Relaxed structures from a DFT study of these cases:
- the reaction O-H* + RuCp2 → O-Ru(C5H5)* + CpH (RuCp2 = bis(cyclopentadienyl)ruthenium) on Cu2O(100) with 5.6 bridging OH per nm² (a model of copper's native oxide)
- the reaction RuCp2 → Ru(C5H5)* + C5H5* (RuCp2 = bis(cyclopentadienyl)ruthenium) on Cu2O(100) with 5.6 bridging OH per nm² (a model of copper's native oxide)
- the reaction RuCp2 → C10H9Ru* + H* (by C-H scission; RuCp2 = bis(cyclopentadienyl)ruthenium) on Cu2O(100) with 5.6 bridging OH per nm² (a model of copper's native oxide)
- bis(cyclopentadienyl)ruthenium adsorbed on Cu2O(100) with 5.6 bridging OH per nm² (a model of copper's native oxide)
- the reaction RuCp2 → C10H9Ru* + H* (by C-H scission, and then H2O leaves to the gas, taking the surface's OH with it; RuCp2 = bis(cyclopentadienyl)ruthenium) on Cu2O(100) with 5.6 bridging OH per nm² (a model of copper's native oxide)

They can include metastable forms and reference structures, such as a clean host or a free molecule. Learned potentials proposed many of the starting structures, and made any amorphous part.

A slab (Cu64H16O40), relaxed in r2SCAN+rVV10 with the first 56 atoms held:
120
Lattice="11.9648 0 0 0 11.9648 0 0 0 30" pbc="T T F"
H 2.984 0.804 6.008
H 8.967 0.816 6.012
H 5.975 3.802 6.002
H 11.955 3.81 6.005
H 2.991 6.791 6.003
H 8.97 6.787 6
H -0.001 9.783 6.015
H 5.982 9.79 6.003
O 5.976 2.989 6.521
O 11.957 2.994 6.521
O 2.989 5.976 6.522
O 8.971 5.975 6.521
O 5.98 8.975 6.521
O 11.962 8.967 6.53
O 2.984 11.954 6.526
O 8.966 11.963 6.525
Cu 1.565 0.014 7.71
Cu 4.402 0.014 7.711
Cu 7.549 0.019 7.712
Cu 10.384 0.017 7.71
Cu 1.411 3.013 7.706
Cu 4.558 3.011 7.706
Cu 7.394 3.013 7.707
Cu 10.54 3.014 7.707
Cu 1.57 6.001 7.706
Cu 4.406 5.999 7.708
Cu 7.552 5.999 7.706
Cu 10.388 6.001 7.708
Cu 1.416 8.988 7.714
Cu 4.563 8.997 7.706
Cu 7.397 8.995 7.708
Cu 10.542 8.988 7.713
O 5.975 0.001 8.656
O 2.984 2.988 8.651
O 8.967 2.99 8.653
O 5.98 5.982 8.652
O 11.962 5.983 8.652
O 2.992 8.972 8.655
O 8.968 8.971 8.656
O 11.957 11.963 8.655
Cu 2.983 1.487 9.714
Cu 5.978 1.505 9.71
Cu 8.969 1.488 9.714
Cu 11.958 1.503 9.708
Cu 2.985 4.491 9.708
Cu 5.98 4.481 9.716
Cu 8.97 4.493 9.71
Cu 11.96 4.482 9.714
Cu 2.989 7.469 9.715
Cu 5.978 7.486 9.708
Cu 8.969 7.469 9.718
Cu 11.961 7.485 9.71
Cu 2.986 10.476 9.71
Cu 5.977 10.464 9.718
Cu 8.969 10.476 9.71
Cu 11.958 10.46 9.715
O 5.976 2.99 10.79
O 11.958 2.99 10.787
O 2.994 5.977 10.788
O 8.978 5.977 10.791
O 5.973 8.971 10.789
O 11.951 8.97 10.793
O 2.989 11.962 10.79
O 8.979 11.962 10.789
Cu 1.491 2.986 11.853
Cu 4.483 2.986 11.861
Cu 7.475 2.986 11.856
Cu 10.467 2.987 11.86
Cu 1.503 5.99 11.862
Cu 4.49 5.975 11.859
Cu 7.489 5.976 11.866
Cu 10.473 5.989 11.861
Cu 1.485 8.967 11.857
Cu 4.478 8.967 11.859
Cu 7.465 8.965 11.861
Cu 10.46 8.967 11.87
Cu 1.499 11.948 11.865
Cu 10.472 11.947 11.862
Cu 4.487 11.962 11.858
Cu 7.488 11.96 11.862
O 2.985 2.986 12.923
O 8.97 2.988 12.925
O 0.007 6.003 12.926
O 5.989 5.975 12.924
O 2.982 8.966 12.924
O 8.958 8.964 12.931
O 0.004 11.935 12.93
O 5.988 11.962 12.92
Cu 2.998 1.41 13.865
Cu 9.004 1.411 13.866
Cu 0.013 1.555 13.855
Cu 5.992 1.57 13.867
Cu 0.014 4.419 13.854
Cu 5.992 4.402 13.869
Cu 2.998 4.561 13.867
Cu 9.012 4.562 13.872
Cu 3.005 7.393 13.87
Cu 9.008 7.393 13.878
Cu 0.005 7.568 13.883
Cu 5.954 7.55 13.866
Cu 0.004 10.368 13.885
Cu 5.954 10.389 13.864
Cu 3.007 10.539 13.87
Cu 9 10.538 13.874
O 11.95 2.987 15.024
O 5.906 8.97 15.047
O 5.956 2.985 15.055
O 2.97 5.976 15.056
O 8.992 5.975 15.063
O 11.936 8.967 15.089
O 2.972 11.959 15.052
O 8.981 11.959 15.053
H 3.782 0 15.578
H 0.791 2.987 15.555
H 6.765 2.986 15.581
H 3.781 5.971 15.58
H 9.807 5.974 15.58
H 0.779 8.967 15.618
H 6.705 8.971 15.587
H 9.792 11.959 15.576

A slab (C5Cu64H20O40Ru), relaxed in r2SCAN+rVV10 with the first 56 atoms held:
130
Lattice="11.9648 0 0 0 11.9648 0 0 0 30" pbc="T T F"
H 2.984 0.804 6.008
H 8.967 0.816 6.012
H 5.975 3.802 6.002
H 11.955 3.81 6.005
H 2.991 6.791 6.003
H 8.97 6.787 6
H -0.001 9.783 6.015
H 5.982 9.79 6.003
O 5.976 2.989 6.521
O 11.957 2.994 6.521
O 2.989 5.976 6.522
O 8.971 5.975 6.521
O 5.98 8.975 6.521
O 11.962 8.967 6.53
O 2.984 11.954 6.526
O 8.966 11.963 6.525
Cu 1.565 0.014 7.71
Cu 4.402 0.014 7.711
Cu 7.549 0.019 7.712
Cu 10.384 0.017 7.71
Cu 1.411 3.013 7.706
Cu 4.558 3.011 7.706
Cu 7.394 3.013 7.707
Cu 10.54 3.014 7.707
Cu 1.57 6.001 7.706
Cu 4.406 5.999 7.708
Cu 7.552 5.999 7.706
Cu 10.388 6.001 7.708
Cu 1.416 8.988 7.714
Cu 4.563 8.997 7.706
Cu 7.397 8.995 7.708
Cu 10.542 8.988 7.713
O 5.975 0.001 8.656
O 2.984 2.988 8.651
O 8.967 2.99 8.653
O 5.98 5.982 8.652
O 11.962 5.983 8.652
O 2.992 8.972 8.655
O 8.968 8.971 8.656
O 11.957 11.963 8.655
Cu 2.983 1.487 9.714
Cu 5.978 1.505 9.71
Cu 8.969 1.488 9.714
Cu 11.958 1.503 9.708
Cu 2.985 4.491 9.708
Cu 5.98 4.481 9.716
Cu 8.97 4.493 9.71
Cu 11.96 4.482 9.714
Cu 2.989 7.469 9.715
Cu 5.978 7.486 9.708
Cu 8.969 7.469 9.718
Cu 11.961 7.485 9.71
Cu 2.986 10.476 9.71
Cu 5.977 10.464 9.718
Cu 8.969 10.476 9.71
Cu 11.958 10.46 9.715
O 0.03 2.99 10.785
O 5.948 2.99 10.785
O 2.972 5.977 10.792
O 8.958 5.978 10.795
O 0.032 8.97 10.787
O 6.009 8.971 10.791
O 2.969 11.961 10.794
O 8.957 11.962 10.793
Cu 10.461 0.015 11.849
Cu 7.451 2.983 11.834
Cu 10.492 2.984 11.838
Cu 10.463 5.954 11.848
Cu 10.476 8.97 11.81
Cu 1.483 0.004 11.88
Cu 1.507 2.986 11.879
Cu 4.476 2.986 11.881
Cu 1.486 5.967 11.878
Cu 4.463 5.988 11.869
Cu 7.468 5.98 11.871
Cu 1.525 8.968 11.862
Cu 4.526 8.968 11.877
Cu 7.504 8.969 11.872
Cu 4.461 11.948 11.869
Cu 7.467 11.957 11.87
O 11.942 0.033 12.938
O 8.969 2.977 12.862
O 11.944 5.939 12.935
O 5.966 5.989 12.931
O 3.022 8.968 12.928
O 9.016 8.97 12.923
O 5.964 11.948 12.929
O 2.994 2.985 12.96
Cu 9.017 1.433 13.843
Cu 9.014 4.526 13.835
Cu 2.992 1.407 13.896
Cu 0.013 1.595 13.899
Cu 6.009 1.56 13.868
Cu 0.013 4.376 13.898
Cu 6.01 4.41 13.867
Cu 2.996 4.563 13.895
Cu 2.972 7.403 13.885
Cu 0.044 7.527 13.871
Cu 6.117 7.558 13.867
Cu 0.044 10.41 13.873
Cu 6.114 10.381 13.868
Cu 2.969 10.532 13.886
Cu 9.113 7.451 13.97
Cu 9.117 10.484 13.976
O 0.282 8.967 14.924
O 9.028 0.046 15.046
O 6.015 2.985 15.045
O 9.024 5.919 15.032
O 6.287 8.97 15.049
O 0.009 2.986 15.118
O 2.938 5.985 15.068
O 2.931 11.95 15.07
H 7.208 8.971 15.352
H 6.841 2.986 15.544
H 9.839 5.907 15.55
H 9.846 0.061 15.56
H 0.844 2.986 15.604
H 3.735 5.998 15.612
H 3.727 11.937 15.616
Ru 10.517 8.958 15.838
H 8.083 7.616 16.874
H 8.106 10.324 16.882
C 8.906 8.254 17.16
C 8.918 9.67 17.164
C 10.198 7.795 17.582
C 10.218 10.106 17.593
H 10.499 6.764 17.7
H 10.534 11.131 17.719
C 11.008 8.943 17.875
H 0.065 8.932 18.223

A slab (C10Cu64H26O40Ru), relaxed in r2SCAN+rVV10 with the first 56 atoms held:
141
Lattice="11.9648 0 0 0 11.9648 0 0 0 30" pbc="T T F"
H 2.984 0.804 6.008
H 8.967 0.816 6.012
H 5.975 3.802 6.002
H 11.955 3.81 6.005
H 2.991 6.791 6.003
H 8.97 6.787 6
H -0.001 9.783 6.015
H 5.982 9.79 6.003
O 5.976 2.989 6.521
O 11.957 2.994 6.521
O 2.989 5.976 6.522
O 8.971 5.975 6.521
O 5.98 8.975 6.521
O 11.962 8.967 6.53
O 2.984 11.954 6.526
O 8.966 11.963 6.525
Cu 1.565 0.014 7.71
Cu 4.402 0.014 7.711
Cu 7.549 0.019 7.712
Cu 10.384 0.017 7.71
Cu 1.411 3.013 7.706
Cu 4.558 3.011 7.706
Cu 7.394 3.013 7.707
Cu 10.54 3.014 7.707
Cu 1.57 6.001 7.706
Cu 4.406 5.999 7.708
Cu 7.552 5.999 7.706
Cu 10.388 6.001 7.708
Cu 1.416 8.988 7.714
Cu 4.563 8.997 7.706
Cu 7.397 8.995 7.708
Cu 10.542 8.988 7.713
O 5.975 0.001 8.656
O 2.984 2.988 8.651
O 8.967 2.99 8.653
O 5.98 5.982 8.652
O 11.962 5.983 8.652
O 2.992 8.972 8.655
O 8.968 8.971 8.656
O 11.957 11.963 8.655
Cu 2.983 1.487 9.714
Cu 5.978 1.505 9.71
Cu 8.969 1.488 9.714
Cu 11.958 1.503 9.708
Cu 2.985 4.491 9.708
Cu 5.98 4.481 9.716
Cu 8.97 4.493 9.71
Cu 11.96 4.482 9.714
Cu 2.989 7.469 9.715
Cu 5.978 7.486 9.708
Cu 8.969 7.469 9.718
Cu 11.961 7.485 9.71
Cu 2.986 10.476 9.71
Cu 5.977 10.464 9.718
Cu 8.969 10.476 9.71
Cu 11.958 10.46 9.715
O 6.025 2.988 10.78
O 11.88 2.989 10.785
O 2.986 5.979 10.799
O 8.992 5.977 10.798
O 0.02 8.971 10.782
O 5.998 8.972 10.795
O 3.01 11.961 10.788
O 8.917 11.963 10.799
Cu 1.495 0.034 11.831
Cu 1.434 3.026 11.816
Cu 4.506 3.038 11.8
Cu 1.466 5.967 11.821
Cu 4.522 6.015 11.796
Cu 7.509 8.973 11.845
Cu 10.496 8.977 11.845
Cu 10.43 0.02 11.85
Cu 7.473 2.984 11.901
Cu 10.411 2.99 11.896
Cu 7.494 5.993 11.864
Cu 10.483 5.963 11.881
Cu 1.484 8.903 11.887
Cu 4.508 8.955 11.872
Cu 4.485 11.901 11.893
Cu 7.447 11.924 11.916
O 2.979 3.055 12.793
O 11.955 0.047 12.885
O 0.023 5.959 12.948
O 5.978 6.057 12.906
O 2.996 8.948 12.92
O 9.011 8.979 12.915
O 8.935 2.982 12.999
O 5.955 11.831 13.005
Cu 2.947 1.468 13.75
Cu 5.956 4.45 13.796
Cu 11.957 10.427 13.817
Cu 2.854 10.603 13.771
Cu 8.978 1.399 13.924
Cu 5.867 1.495 13.857
Cu 11.867 1.59 13.886
Cu 11.891 4.384 13.904
Cu 8.968 4.567 13.923
Cu 9.065 7.399 13.861
Cu 6.289 7.6 13.863
Cu 11.918 7.551 13.853
Cu 9.058 10.551 13.869
Cu 6.24 10.295 13.977
Cu 2.775 4.041 14.35
Cu 3.671 8.283 14.467
O 5.86 2.992 14.926
O 2.807 0.065 14.963
O 11.904 9.002 15.002
O 11.687 2.973 15.094
O 8.976 6.011 15.082
O 8.995 11.932 15.094
O 6.541 8.908 15.209
H 5.031 3.111 15.419
H 3.597 0.029 15.515
H 7.464 8.93 15.498
H 0.739 9.013 15.543
H 9.772 5.976 15.627
H 9.809 11.962 15.613
H 0.478 3.017 15.698
C 2.496 4.557 16.103
H 5.241 8.247 16.147
H 2.113 6.76 16.215
O 4.289 7.991 16.201
H 6.493 5.805 16.434
H 4.207 7.08 16.592
C 2.186 5.812 16.733
H 2.582 2.522 17.064
H 6.299 3.268 17.249
C 2.4 3.584 17.172
C 6.069 5.481 17.376
C 5.981 4.128 17.816
Ru 3.946 4.992 17.798
C 1.886 5.619 18.118
C 2.014 4.227 18.391
C 5.58 6.317 18.431
H 5.554 7.397 18.439
H 1.596 6.383 18.824
C 5.435 4.126 19.133
H 1.851 3.748 19.345
C 5.185 5.478 19.516
H 5.242 3.252 19.736
H 4.782 5.81 20.46

A slab (Cu64H16O40), relaxed in r2SCAN+rVV10 with the first 56 atoms held:
120
Lattice="11.9648 0 0 0 11.9648 0 0 0 30" pbc="T T F"
H 2.984 0.804 6.008
H 8.967 0.816 6.012
H 5.975 3.802 6.002
H 11.955 3.81 6.005
H 2.991 6.791 6.003
H 8.97 6.787 6
H -0.001 9.783 6.015
H 5.982 9.79 6.003
O 5.976 2.989 6.521
O 11.957 2.994 6.521
O 2.989 5.976 6.522
O 8.971 5.975 6.521
O 5.98 8.975 6.521
O 11.962 8.967 6.53
O 2.984 11.954 6.526
O 8.966 11.963 6.525
Cu 1.565 0.014 7.71
Cu 4.402 0.014 7.711
Cu 7.549 0.019 7.712
Cu 10.384 0.017 7.71
Cu 1.411 3.013 7.706
Cu 4.558 3.011 7.706
Cu 7.394 3.013 7.707
Cu 10.54 3.014 7.707
Cu 1.57 6.001 7.706
Cu 4.406 5.999 7.708
Cu 7.552 5.999 7.706
Cu 10.388 6.001 7.708
Cu 1.416 8.988 7.714
Cu 4.563 8.997 7.706
Cu 7.397 8.995 7.708
Cu 10.542 8.988 7.713
O 5.975 0.001 8.656
O 2.984 2.988 8.651
O 8.967 2.99 8.653
O 5.98 5.982 8.652
O 11.962 5.983 8.652
O 2.992 8.972 8.655
O 8.968 8.971 8.656
O 11.957 11.963 8.655
Cu 2.983 1.487 9.714
Cu 5.978 1.505 9.71
Cu 8.969 1.488 9.714
Cu 11.958 1.503 9.708
Cu 2.985 4.491 9.708
Cu 5.98 4.481 9.716
Cu 8.97 4.493 9.71
Cu 11.96 4.482 9.714
Cu 2.989 7.469 9.715
Cu 5.978 7.486 9.708
Cu 8.969 7.469 9.718
Cu 11.961 7.485 9.71
Cu 2.986 10.476 9.71
Cu 5.977 10.464 9.718
Cu 8.969 10.476 9.71
Cu 11.958 10.46 9.715
O 5.977 2.99 10.792
O 11.962 2.99 10.787
O 2.982 5.977 10.789
O 8.973 5.978 10.794
O 0 8.97 10.791
O 5.979 8.97 10.791
O 2.988 11.962 10.789
O 8.971 11.962 10.791
Cu 1.489 2.988 11.863
Cu 4.489 2.987 11.869
Cu 7.475 2.979 11.857
Cu 10.475 2.984 11.867
Cu 1.492 5.973 11.868
Cu 4.472 5.975 11.866
Cu 7.474 5.976 11.859
Cu 10.462 5.976 11.874
Cu 1.492 8.966 11.866
Cu 4.491 8.964 11.87
Cu 7.476 8.973 11.859
Cu 10.478 8.966 11.87
Cu 1.501 11.957 11.865
Cu 4.48 11.959 11.861
Cu 7.483 11.958 11.869
Cu 10.465 11.961 11.862
O 2.989 2.986 12.928
O 8.973 2.975 12.924
O 5.974 5.975 12.928
O 11.96 5.973 12.935
O 2.992 8.964 12.931
O 8.975 8.976 12.926
O 0.003 11.956 12.924
O 5.979 11.957 12.925
Cu 3.005 1.414 13.876
Cu 8.994 1.405 13.876
Cu 0.012 1.559 13.876
Cu 5.994 1.569 13.865
Cu 6.021 4.404 13.879
Cu 11.959 4.4 13.88
Cu 8.958 4.549 13.87
Cu 2.999 4.557 13.876
Cu 2.996 7.393 13.878
Cu 8.966 7.401 13.869
Cu 0.002 7.545 13.881
Cu 6.022 7.547 13.878
Cu 0.011 10.388 13.876
Cu 5.998 10.381 13.867
Cu 3.011 10.538 13.877
Cu 8.996 10.546 13.875
O 9.007 5.975 15.043
O 5.999 2.982 15.062
O 11.912 2.976 15.055
O 2.972 5.974 15.061
O 6.007 8.968 15.063
O 11.924 8.971 15.055
O 2.982 11.959 15.059
O 8.964 11.958 15.068
H 6.824 2.948 15.564
H 0.731 2.987 15.618
H 3.779 5.974 15.59
H 8.215 5.979 15.594
H 0.75 8.964 15.607
H 6.834 9 15.56
H 3.789 11.961 15.587
H 9.775 11.959 15.592

A slab (C10Cu64H26O40Ru), relaxed in r2SCAN+rVV10 with the first 56 atoms held:
141
Lattice="11.9648 0 0 0 11.9648 0 0 0 30" pbc="T T F"
H 2.984 0.804 6.008
H 8.967 0.816 6.012
H 5.975 3.802 6.002
H 11.955 3.81 6.005
H 2.991 6.791 6.003
H 8.97 6.787 6
H -0.001 9.783 6.015
H 5.982 9.79 6.003
O 5.976 2.989 6.521
O 11.957 2.994 6.521
O 2.989 5.976 6.522
O 8.971 5.975 6.521
O 5.98 8.975 6.521
O 11.962 8.967 6.53
O 2.984 11.954 6.526
O 8.966 11.963 6.525
Cu 1.565 0.014 7.71
Cu 4.402 0.014 7.711
Cu 7.549 0.019 7.712
Cu 10.384 0.017 7.71
Cu 1.411 3.013 7.706
Cu 4.558 3.011 7.706
Cu 7.394 3.013 7.707
Cu 10.54 3.014 7.707
Cu 1.57 6.001 7.706
Cu 4.406 5.999 7.708
Cu 7.552 5.999 7.706
Cu 10.388 6.001 7.708
Cu 1.416 8.988 7.714
Cu 4.563 8.997 7.706
Cu 7.397 8.995 7.708
Cu 10.542 8.988 7.713
O 5.975 0.001 8.656
O 2.984 2.988 8.651
O 8.967 2.99 8.653
O 5.98 5.982 8.652
O 11.962 5.983 8.652
O 2.992 8.972 8.655
O 8.968 8.971 8.656
O 11.957 11.963 8.655
Cu 2.983 1.487 9.714
Cu 5.978 1.505 9.71
Cu 8.969 1.488 9.714
Cu 11.958 1.503 9.708
Cu 2.985 4.491 9.708
Cu 5.98 4.481 9.716
Cu 8.97 4.493 9.71
Cu 11.96 4.482 9.714
Cu 2.989 7.469 9.715
Cu 5.978 7.486 9.708
Cu 8.969 7.469 9.718
Cu 11.961 7.485 9.71
Cu 2.986 10.476 9.71
Cu 5.977 10.464 9.718
Cu 8.969 10.476 9.71
Cu 11.958 10.46 9.715
O 0.159 2.994 10.776
O 5.981 2.987 10.8
O 2.941 5.978 10.793
O 8.904 5.982 10.796
O 0.028 8.971 10.794
O 5.927 8.972 10.795
O 3.047 11.959 10.775
O 8.885 11.958 10.785
Cu 1.53 0.051 11.796
Cu 10.424 0.055 11.787
Cu 7.55 2.981 11.774
Cu 10.604 3.005 11.79
Cu 1.422 5.97 11.822
Cu 10.469 8.975 11.824
Cu 4.487 0.029 11.909
Cu 1.602 3.093 11.927
Cu 7.384 5.944 11.855
Cu 4.433 5.953 11.852
Cu 10.393 5.965 11.883
Cu 1.522 8.893 11.869
Cu 4.458 8.866 11.903
Cu 7.434 8.991 11.85
Cu 7.416 11.947 11.901
Cu 4.537 3.042 11.95
O -0.001 0.146 12.789
O 9.091 2.981 12.797
O 11.916 5.958 12.931
O 8.962 8.999 12.876
O 5.943 0.022 13.02
O 3.062 3.135 13.036
O 5.888 5.876 12.954
O 2.978 8.764 12.998
Cu 0.005 10.528 13.698
Cu 2.881 1.42 13.757
Cu 9.147 1.432 13.809
Cu 0.108 1.659 13.83
Cu 6.248 4.273 13.825
Cu 8.959 4.545 13.768
Cu 8.839 7.415 13.79
Cu 11.897 7.552 13.848
Cu 2.92 10.405 13.822
Cu 9.077 10.567 13.831
Cu 6.429 1.57 13.88
Cu 5.932 7.472 13.863
Cu 5.928 10.368 13.88
Cu 11.96 4.453 13.978
Cu 2.858 7.211 13.992
Cu 3.787 3.525 14.75
O 7.101 2.973 14.894
O 8.783 5.977 14.947
O 11.872 9.111 14.855
O 2.786 11.903 14.889
O 9.158 0.018 15.013
O 5.894 8.912 15.021
O 0.141 2.999 15.101
O 2.756 5.746 15.111
H 7.905 5.917 15.347
H 0.694 9.066 15.415
H 1.003 3.034 15.546
H 3.522 11.942 15.512
H 9.993 11.959 15.496
H 6.687 8.928 15.571
H 6.768 2.963 15.8
H 3.421 5.743 15.825
Ru 0.861 6.112 15.857
H 5.077 2.248 16.232
H 10.315 7.513 16.325
H 5.956 4.848 16.416
C 4.491 3.116 16.539
H 10.337 4.846 16.549
C 11.071 6.929 16.822
C 5.074 4.409 16.866
C 11.083 5.515 16.946
C 0.303 7.434 17.426
C 3.403 2.931 17.47
H 0.581 8.474 17.514
H 2.808 2.031 17.551
C 0.312 5.132 17.643
H 0.609 4.122 17.876
C 4.326 4.975 17.887
C 1.048 6.325 17.946
C 3.315 4.051 18.271
H 4.498 5.95 18.325
H 1.992 6.383 18.464
H 2.601 4.203 19.067

A slab (Cu64H16O40), relaxed in r2SCAN+rVV10 with the first 56 atoms held:
120
Lattice="11.9648 0 0 0 11.9648 0 0 0 30" pbc="T T F"
H 2.984 0.804 6.008
H 8.967 0.816 6.012
H 5.975 3.802 6.002
H 11.955 3.81 6.005
H 2.991 6.791 6.003
H 8.97 6.787 6
H 5.982 9.79 6.003
H 11.963 9.783 6.015
O 5.976 2.989 6.521
O 11.957 2.994 6.521
O 2.989 5.976 6.522
O 8.971 5.975 6.521
O 5.98 8.975 6.521
O 11.962 8.967 6.53
O 2.984 11.954 6.526
O 8.966 11.963 6.525
Cu 1.565 0.014 7.71
Cu 4.402 0.014 7.711
Cu 7.549 0.019 7.712
Cu 10.384 0.017 7.71
Cu 1.411 3.013 7.706
Cu 4.558 3.011 7.706
Cu 7.394 3.013 7.707
Cu 10.54 3.014 7.707
Cu 1.57 6.001 7.707
Cu 4.406 5.999 7.709
Cu 7.552 5.999 7.706
Cu 10.388 6.001 7.708
Cu 1.416 8.988 7.714
Cu 4.563 8.997 7.707
Cu 7.397 8.995 7.708
Cu 10.542 8.988 7.713
O 5.975 0.001 8.656
O 2.984 2.989 8.651
O 8.967 2.991 8.653
O 5.98 5.982 8.652
O 11.962 5.983 8.652
O 2.992 8.972 8.655
O 8.968 8.971 8.656
O 11.957 11.963 8.655
Cu 2.983 1.487 9.713
Cu 5.978 1.505 9.71
Cu 8.969 1.488 9.714
Cu 11.959 1.503 9.708
Cu 2.985 4.491 9.708
Cu 5.98 4.481 9.716
Cu 8.97 4.493 9.71
Cu 11.96 4.482 9.714
Cu 2.989 7.469 9.715
Cu 5.978 7.486 9.708
Cu 8.969 7.469 9.718
Cu 11.961 7.485 9.71
Cu 2.986 10.476 9.71
Cu 5.977 10.463 9.717
Cu 8.969 10.476 9.71
Cu 11.958 10.46 9.715
O 5.978 2.991 10.792
O 11.954 2.989 10.788
O 2.999 5.977 10.789
O 8.976 5.978 10.792
O 5.97 8.97 10.79
O 11.958 8.97 10.793
O 2.992 11.962 10.791
O 8.976 11.963 10.791
Cu 1.485 2.988 11.858
Cu 4.488 2.988 11.868
Cu 7.47 2.989 11.866
Cu 10.466 2.991 11.868
Cu 1.511 5.983 11.867
Cu 4.491 5.976 11.865
Cu 7.489 5.979 11.87
Cu 10.47 5.986 11.866
Cu 1.489 8.973 11.862
Cu 4.484 8.971 11.871
Cu 7.464 8.974 11.86
Cu 10.467 8.97 11.87
Cu 1.504 11.958 11.867
Cu 4.485 11.962 11.866
Cu 7.488 11.963 11.869
Cu 10.471 11.96 11.861
O 5.987 0.001 12.928
O 2.984 2.99 12.923
O 8.967 2.992 12.932
O 0.009 5.992 12.926
O 5.989 5.978 12.931
O 2.984 8.972 12.932
O 8.962 8.972 12.927
O 0.005 11.958 12.929
Cu 3.012 1.418 13.872
Cu 9.001 1.419 13.876
Cu 0.011 1.569 13.871
Cu 5.992 1.573 13.877
Cu 0.01 4.411 13.865
Cu 5.997 4.405 13.877
Cu 3.011 4.561 13.872
Cu 8.997 4.564 13.877
Cu 3.01 7.4 13.877
Cu 8.984 7.401 13.876
Cu 5.994 7.553 13.873
Cu 11.959 7.564 13.876
Cu 5.99 10.391 13.873
Cu 11.961 10.394 13.888
Cu 3.01 10.545 13.876
Cu 9 10.544 13.874
O 2.989 0.001 15.058
O 5.962 2.989 15.064
O 11.946 2.992 15.051
O 2.988 5.979 15.058
O 8.969 5.982 15.062
O 5.958 8.973 15.058
O 11.91 8.975 15.072
O 8.983 11.963 15.059
H 3.802 0 15.579
H 9.795 -0.001 15.58
H 0.786 2.993 15.583
H 6.771 2.988 15.592
H 3.798 5.98 15.582
H 9.783 5.987 15.582
H 0.744 8.971 15.613
H 6.766 8.972 15.586

A slab (C10Cu64H26O40Ru), relaxed in r2SCAN+rVV10 with the first 56 atoms held:
141
Lattice="11.9648 0 0 0 11.9648 0 0 0 30" pbc="T T F"
H 2.984 0.804 6.008
H 8.967 0.816 6.012
H 5.975 3.802 6.002
H 11.955 3.81 6.005
H 2.991 6.791 6.003
H 8.97 6.787 6
H -0.001 9.783 6.015
H 5.982 9.79 6.003
O 5.976 2.989 6.521
O 11.957 2.994 6.521
O 2.989 5.976 6.522
O 8.971 5.975 6.521
O 5.98 8.975 6.521
O 11.962 8.967 6.53
O 2.984 11.954 6.526
O 8.966 11.963 6.525
Cu 1.565 0.014 7.71
Cu 4.402 0.014 7.711
Cu 7.549 0.019 7.712
Cu 10.384 0.017 7.71
Cu 1.411 3.013 7.706
Cu 4.558 3.011 7.706
Cu 7.394 3.013 7.707
Cu 10.54 3.014 7.707
Cu 1.57 6.001 7.706
Cu 4.406 5.999 7.708
Cu 7.552 5.999 7.706
Cu 10.388 6.001 7.708
Cu 1.416 8.988 7.714
Cu 4.563 8.997 7.706
Cu 7.397 8.995 7.708
Cu 10.542 8.988 7.713
O 5.975 0.001 8.656
O 2.984 2.988 8.651
O 8.967 2.99 8.653
O 5.98 5.982 8.652
O 11.962 5.983 8.652
O 2.992 8.972 8.655
O 8.968 8.971 8.656
O 11.957 11.963 8.655
Cu 2.983 1.487 9.714
Cu 5.978 1.505 9.71
Cu 8.969 1.488 9.714
Cu 11.958 1.503 9.708
Cu 2.985 4.491 9.708
Cu 5.98 4.481 9.716
Cu 8.97 4.493 9.71
Cu 11.96 4.482 9.714
Cu 2.989 7.469 9.715
Cu 5.978 7.486 9.708
Cu 8.969 7.469 9.718
Cu 11.961 7.485 9.71
Cu 2.986 10.476 9.71
Cu 5.977 10.464 9.717
Cu 8.969 10.476 9.71
Cu 11.958 10.46 9.715
O 2.987 -0.001 10.789
O 5.958 2.987 10.792
O 11.949 2.991 10.781
O 2.887 5.977 10.794
O 9.074 5.976 10.797
O 0.028 8.97 10.788
O 5.955 8.974 10.784
O 8.995 11.963 10.793
Cu 7.471 2.978 11.842
Cu 10.454 2.999 11.846
Cu 4.441 5.965 11.779
Cu 7.519 5.954 11.779
Cu 10.488 8.929 11.849
Cu 7.475 8.953 11.818
Cu 4.491 11.958 11.847
Cu 1.452 3.021 11.881
Cu 4.453 2.994 11.858
Cu 10.522 6.063 11.948
Cu 1.499 8.949 11.902
Cu 4.481 8.958 11.888
Cu 1.51 11.915 11.879
Cu 7.497 11.944 11.861
Cu 10.499 11.908 11.858
Cu 1.449 6.053 11.953
O 5.98 5.961 12.786
O 2.951 3.022 12.934
O 8.967 2.982 12.919
O 8.97 8.907 12.889
O 0.023 11.837 12.942
O 5.989 11.928 12.916
O 2.993 8.952 12.976
O 0.006 6.166 13.092
Cu 6.061 7.602 13.661
Cu 8.986 1.392 13.844
Cu 11.867 1.488 13.796
Cu 6.022 1.554 13.837
Cu 6.02 4.38 13.756
Cu 11.795 4.461 13.773
Cu 11.895 10.14 13.753
Cu 6.014 10.334 13.841
Cu 8.984 10.507 13.8
Cu 3.088 1.444 13.857
Cu 3.267 4.563 13.879
Cu 8.806 4.552 13.868
Cu 8.824 7.343 13.852
Cu 3.261 7.4 13.918
Cu 3.161 10.553 13.861
Cu -0.001 7.742 14.14
O 11.658 2.966 14.872
O 3.19 0.021 15.03
O 6.031 2.992 15.001
O 6.222 8.908 15.044
O 8.952 11.914 15.005
O 3.478 5.968 15.053
O 8.654 5.957 15.063
H 7.163 8.974 15.272
C 11.893 9.167 15.433
H 4.039 0.063 15.488
H 6.871 2.995 15.478
H 4.361 5.976 15.461
H 7.777 5.99 15.479
H 9.762 11.891 15.531
H 0.359 3.01 15.569
H 1.202 5.357 15.598
H 9.714 9.002 15.994
H 2.088 9.507 15.993
H 5.949 7.444 16.152
H 10.528 5.28 16.279
C 10.73 9.197 16.31
C 1.055 9.454 16.309
O 6.011 6.496 16.392
C 0.769 5.621 16.552
C 11.35 5.575 16.914
Ru 0.1 7.645 17.064
H 5.931 6.449 17.35
C 11.133 9.53 17.634
C 0.587 9.693 17.63
C 1.514 6.094 17.67
H 2.582 6.236 17.689
C 11.243 6.021 18.263
H 10.484 9.64 18.49
H 1.197 9.95 18.483
C 0.591 6.347 18.73
H 10.33 6.105 18.831
H 0.839 6.716 19.713
